Relaxed crystal structures

Cs4CaNi3F12 (R-3m), relaxed in r2SCAN+U:
{"group": "R-3m", "cell": {"a": 6.222, "c": 30.078}, "sites": [["Cs", "6c", 0, 0, 0.1307], ["Cs", "6c", 0, 0, 0.285], ["Ca", "3a", 0, 0, 0], ["Ni", "3b", 0, 0, 0.5], ["Ni", "6c", 0, 0, 0.4102], ["F", "18h", 0.1414, 0.8586, 0.4564], ["F", "18h", 0.1583, 0.8417, 0.6248]]}

CsNiF4 (P-62m), relaxed in r2SCAN+U:
{"group": "P-62m", "cell": {"a": 9.241, "c": 3.987}, "sites": [["Cs", "3g", 0.5755, 0, 0.5], ["Ni", "3f", 0.2215, 0, 0], ["F", "3f", 0.8293, 0, 0], ["F", "3g", 0.2208, 0, 0.5], ["F", "6j", 0.4368, 0.1589, 0]]}

Cs2NiF5 (P4/mmm), relaxed in PBE+U:
{"group": "P4/mmm", "cell": {"a": 6.466, "c": 4.236}, "sites": [["Cs", "2e", 0, 0.5, 0.5], ["Ni", "1a", 0, 0, 0], ["F", "1b", 0, 0, 0.5], ["F", "4j", 0.2024, 0.2024, 0]]}

Cs3Ni2F10 (Pmmm), relaxed in r2SCAN+U:
{"group": "Pmmm", "cell": {"a": 13.106, "b": 6.599, "c": 3.905}, "sites": [["Cs", "1g", 0, 0.5, 0.5], ["Cs", "2j", 0.2614, 0, 0.5], ["Ni", "1a", 0, 0, 0], ["Ni", "1b", 0.5, 0, 0], ["F", "1c", 0, 0, 0.5], ["F", "1d", 0.5, 0, 0.5], ["F", "4y", 0.0967, 0.194, 0], ["F", "4y", 0.4026, 0.1874, 0]]}
